Relaxed structures: In0.5625Ga0.4375As/In0.75Al0.25As on In0.625Al0.375As(001)

Each layer is strained to the substrate's lattice, and an alloy is one quasirandom cell.

A superlattice of the two layers (Al5As48Ga11In32), relaxed in r2SCAN:
96
Lattice="8.3835 0 0 0 8.3835 0 0 0 35.67" pbc="T T T"
Ga 4.21 4.218 0.805
In 8.371 4.213 0.782
In 4.207 8.364 0.841
In 8.365 8.356 0.802
As 2.187 4.275 2.209
As 6.203 4.196 2.274
As 6.296 0.002 2.427
As 2.084 8.288 2.362
In 2.107 2.144 3.741
Ga 6.272 2.153 3.709
Ga 2.11 6.226 3.694
Ga 6.275 6.236 3.695
As 8.381 6.18 5.035
As 4.195 6.194 5.056
As 4.307 2.188 5.174
As 8.266 2.197 5.152
Ga 4.228 4.229 6.543
Ga 8.346 4.227 6.539
In 4.229 8.345 6.562
In 8.337 8.343 6.562
As 2.095 4.196 7.84
As 2.102 0.007 8.047
As 6.288 4.298 7.959
As 6.272 8.279 8.169
In 2.117 2.166 9.509
In 6.273 2.157 9.515
In 2.114 6.229 9.502
Ga 6.274 6.227 9.505
As 8.276 6.266 10.912
As 0.004 2.097 11.037
As 4.303 6.167 10.987
As 4.194 2.212 11.11
Ga 4.235 4.229 12.517
In 8.345 4.224 12.524
In 4.231 8.343 12.481
In 8.335 8.333 12.528
As 2.195 4.305 13.902
As 6.193 4.193 14.031
As 2.113 8.262 14.007
As 6.258 0 14.138
In 2.128 2.126 15.375
Ga 6.244 2.132 15.439
Ga 2.137 6.246 15.403
Ga 6.251 6.253 15.429
As 0.008 6.258 16.711
As 8.296 2.118 16.792
As 4.187 6.187 16.822
As 4.268 2.196 16.902
Al 4.204 4.213 18.312
In 8.374 4.215 18.349
In 4.2 8.361 18.301
In 8.371 8.356 18.295
As 2.218 4.208 19.768
As 6.166 4.219 19.782
As 2.103 8.37 19.843
As 6.277 8.363 19.858
In 6.224 2.116 21.349
In 2.161 2.114 21.353
In 2.164 6.271 21.407
In 6.228 6.272 21.402
As 8.382 2.109 22.808
As 8.377 6.281 22.868
As 4.195 2.097 23.023
As 4.21 6.29 23.081
Al 4.209 0.025 24.395
In 8.36 0.027 24.387
Al 4.209 4.172 24.39
In 8.358 4.171 24.387
As 2.203 0.005 25.796
As 2.194 4.19 25.774
As 6.173 0.104 25.886
As 6.182 4.092 25.866
In 2.148 2.11 27.344
Al 6.234 2.111 27.337
In 2.156 6.276 27.34
In 6.234 6.278 27.336
As 8.283 2.088 28.712
As 0.003 6.302 28.815
As 4.296 2.196 28.866
As 4.196 6.192 28.971
In 8.369 4.164 30.314
In 4.209 0.031 30.359
In 8.365 0.033 30.353
Al 4.211 4.165 30.353
As 2.191 4.16 31.765
As 6.195 4.172 31.797
As 2.105 0.024 31.896
As 6.278 0.018 31.929
In 2.138 2.134 33.434
In 6.25 2.136 33.449
In 2.142 6.245 33.375
In 6.253 6.246 33.388
As 0.006 2.098 34.941
As 0.001 6.28 34.878
As 4.204 6.197 35.011
As 4.189 2.191 35.073
